Relaxed structures from a DFT study of Si2Cl6 adsorbed on Si(100)-(2×1), with one F on each dimer atom

They can include metastable forms and reference structures, such as a clean host or a free molecule. Learned potentials proposed many of the starting structures, and made any amorphous part.

A slab (Cl6F8H16Si58), relaxed in r2SCAN+rVV10 with the first 32 atoms held:
88
Lattice="10.8715 0 0 0 10.8715 0 0 0 31" pbc="T T F"
H 0.805 0.805 5.004
H 6.24 0.804 5
H 1.912 1.912 5.004
H 7.35 1.914 5
H 3.523 3.523 5.004
H 8.957 3.522 5
H 4.63 4.63 5.004
H 10.068 4.632 5
H 0.804 6.24 5
H 6.241 6.241 5.004
H 7.348 7.348 5.004
H 1.914 7.35 5
H 3.522 8.957 5
H 8.959 8.959 5.004
H 4.632 10.068 5
H 10.066 10.066 5.004
Si 0 0 5.927
Si 5.436 0 5.927
Si 2.718 2.718 5.927
Si 8.154 2.718 5.927
Si 0 5.436 5.927
Si 5.436 5.436 5.927
Si 2.718 8.154 5.927
Si 8.154 8.154 5.927
Si 4.077 1.359 7.286
Si 9.513 1.359 7.286
Si 1.359 4.077 7.286
Si 6.795 4.077 7.286
Si 4.077 6.795 7.286
Si 9.513 6.795 7.286
Si 1.359 9.513 7.286
Si 6.795 9.513 7.286
Si 8.135 0.02 8.643
Si 5.455 2.699 8.645
Si 10.852 2.739 8.641
Si 8.174 5.416 8.642
Si 2.698 5.456 8.644
Si 0.021 8.134 8.644
Si 5.415 8.174 8.641
Si 2.738 10.852 8.642
Si 1.361 1.363 9.927
Si 4.076 4.078 9.933
Si 6.791 6.793 9.926
Si 9.513 9.512 9.931
Si 6.796 1.358 10.069
Si 9.516 4.079 10.069
Si 1.36 6.795 10.072
Si 4.075 9.51 10.069
Si 0.004 0.005 11.252
Si 2.716 2.72 11.26
Si 5.434 5.439 11.26
Si 8.149 8.15 11.252
Si 8.159 2.718 11.457
Si 0.002 5.436 11.466
Si 2.718 8.152 11.466
Si 5.436 10.867 11.457
Si 9.575 1.304 12.723
Si 4.021 1.409 12.721
Si 1.415 4.021 12.738
Si 6.745 4.133 12.721
Si 4.133 6.739 12.738
Si 9.449 6.852 12.724
Si 6.85 9.451 12.723
Si 1.302 9.577 12.724
Si 2.22 0.503 13.937
Si 0.504 2.213 13.941
Si 4.945 3.209 13.92
Si 3.237 4.918 13.932
Si 7.651 5.934 13.937
Si 5.941 7.65 13.941
Si 10.36 8.666 13.911
Si 8.638 10.387 13.931
F 2.639 0.116 15.434
F 0.109 2.606 15.444
F 5.332 2.822 15.425
F 8.038 5.515 15.434
F 5.548 8.045 15.444
F 10.822 8.204 15.379
F 8.169 10.857 15.386
F 2.886 5.268 15.453
Cl 0.161 5.622 17.187
Cl 2.533 7.995 17.187
Cl 8.352 8.304 17.333
Cl 10.72 10.674 17.333
Si 0.873 7.283 18.127
Si 10.076 8.95 18.221
Cl 1.385 6.77 20.027
Cl 9.654 9.371 20.165

A slab (Cl6F8H16Si58), relaxed in r2SCAN+rVV10 with the first 32 atoms held:
88
Lattice="10.8715 0 0 0 10.8715 0 0 0 31" pbc="T T F"
H 0.805 0.805 5.004
H 6.24 0.804 5
H 1.912 1.912 5.004
H 7.35 1.914 5
H 3.523 3.523 5.004
H 8.957 3.522 5
H 4.63 4.63 5.004
H 10.068 4.632 5
H 0.804 6.24 5
H 6.241 6.241 5.004
H 7.348 7.348 5.004
H 1.914 7.35 5
H 3.522 8.957 5
H 8.959 8.959 5.004
H 4.632 10.068 5
H 10.066 10.066 5.004
Si 0 0 5.927
Si 5.436 0 5.927
Si 2.718 2.718 5.927
Si 8.154 2.718 5.927
Si 0 5.436 5.927
Si 5.436 5.436 5.927
Si 2.718 8.154 5.927
Si 8.154 8.154 5.927
Si 4.077 1.359 7.286
Si 9.513 1.359 7.286
Si 1.359 4.077 7.286
Si 6.795 4.077 7.286
Si 4.077 6.795 7.286
Si 9.513 6.795 7.286
Si 1.359 9.513 7.286
Si 6.795 9.513 7.286
Si 8.13 0.024 8.645
Si 5.46 2.694 8.645
Si 10.85 2.735 8.643
Si 8.171 5.414 8.643
Si 2.703 5.451 8.64
Si 0.015 8.139 8.64
Si 5.418 8.176 8.643
Si 2.74 10.854 8.643
Si 1.358 1.359 9.931
Si 4.082 4.071 9.93
Si 6.794 6.794 9.931
Si 9.507 9.518 9.93
Si 6.794 1.359 10.083
Si 9.495 4.059 10.069
Si 1.359 6.795 10.051
Si 4.094 9.53 10.068
Si 10.863 0.008 11.258
Si 2.725 2.71 11.258
Si 5.443 5.427 11.258
Si 8.146 8.161 11.258
Si 10.863 5.427 11.424
Si 2.727 8.162 11.424
Si 5.445 0.01 11.495
Si 8.143 2.708 11.495
Si 1.398 4.026 12.692
Si 4.127 6.755 12.691
Si 9.462 6.834 12.691
Si 1.318 9.562 12.691
Si 9.568 1.29 12.765
Si 4.019 1.427 12.764
Si 6.726 4.132 12.765
Si 6.863 9.455 12.765
Si 2.19 0.495 13.918
Si 0.525 2.223 13.918
Si 4.865 3.286 13.947
Si 3.168 4.984 13.89
Si 7.658 5.961 13.918
Si 5.931 7.626 13.918
Si 10.42 8.604 13.89
Si 8.722 10.301 13.948
F 2.771 5.382 15.391
F 10.819 8.206 15.39
Cl 5.46 0.025 15.488
F 2.436 0.106 15.454
F 0.277 2.61 15.455
Cl 8.12 2.685 15.506
F 5.104 3.045 15.523
F 8.046 5.713 15.454
F 5.542 7.872 15.454
F 8.48 10.54 15.524
Si 5.942 0.522 17.421
Si 7.608 2.186 17.432
Cl 4.265 1.201 18.332
Cl 9.271 1.505 18.367
Cl 6.923 3.855 18.354
Cl 6.612 9.723 18.351

A slab (Cl6F8H16Si58), relaxed in r2SCAN+rVV10 with the first 32 atoms held:
88
Lattice="10.8715 0 0 0 10.8715 0 0 0 31" pbc="T T F"
H 0.805 0.805 5.004
H 6.24 0.804 5
H 1.912 1.912 5.004
H 7.35 1.914 5
H 3.523 3.523 5.004
H 8.957 3.522 5
H 4.63 4.63 5.004
H 10.068 4.632 5
H 0.804 6.24 5
H 6.241 6.241 5.004
H 7.348 7.348 5.004
H 1.914 7.35 5
H 3.522 8.957 5
H 8.959 8.959 5.004
H 4.632 10.068 5
H 10.066 10.066 5.004
Si 0 0 5.927
Si 5.436 0 5.927
Si 2.718 2.718 5.927
Si 8.154 2.718 5.927
Si 0 5.436 5.927
Si 5.436 5.436 5.927
Si 2.718 8.154 5.927
Si 8.154 8.154 5.927
Si 4.077 1.359 7.286
Si 9.513 1.359 7.286
Si 1.359 4.077 7.286
Si 6.795 4.077 7.286
Si 4.077 6.795 7.286
Si 9.513 6.795 7.286
Si 1.359 9.513 7.286
Si 6.795 9.513 7.286
Si 8.136 0.016 8.641
Si 5.453 2.7 8.642
Si 10.853 2.744 8.643
Si 8.178 5.417 8.645
Si 2.692 5.455 8.642
Si 0.019 8.13 8.645
Si 5.42 8.172 8.642
Si 2.736 10.855 8.643
Si 1.362 1.369 9.93
Si 4.067 4.075 9.928
Si 6.803 6.799 9.932
Si 9.511 9.506 9.932
Si 6.8 1.362 10.06
Si 9.526 4.089 10.077
Si 1.345 6.781 10.076
Si 4.075 9.509 10.061
Si 10.87 0.006 11.242
Si 5.43 5.438 11.239
Si 2.711 2.727 11.274
Si 8.165 8.145 11.277
Si 5.439 0 11.441
Si 8.164 2.724 11.446
Si 2.71 8.144 11.443
Si 0 5.435 11.51
Si 9.574 1.311 12.715
Si 4.033 1.406 12.713
Si 6.741 4.135 12.695
Si 4.123 6.735 12.709
Si 6.846 9.467 12.717
Si 1.3 9.563 12.695
Si 1.422 4.013 12.786
Si 9.451 6.855 12.791
Si 2.24 0.468 13.906
Si 0.524 2.161 13.942
Si 4.963 3.202 13.911
Si 3.27 4.92 13.943
Si 7.591 5.946 13.928
Si 5.909 7.673 13.91
Si 10.365 8.707 13.936
Si 8.64 10.396 13.92
F 2.628 0.067 15.408
F 5.37 2.813 15.412
F 5.512 8.063 15.414
F 8.246 10.806 15.419
F 0.155 2.393 15.487
F 3.02 5.309 15.477
F 7.803 5.515 15.458
F 10.812 8.463 15.457
Cl 10.834 5.424 15.601
Cl 8.199 8.03 17.411
Si 10.391 5.14 17.592
Cl 8.973 3.707 17.784
Cl 1.224 4.559 18.526
Si 9.672 7.164 18.518
Cl 0.384 8.423 18.672
Cl 8.946 6.747 20.372
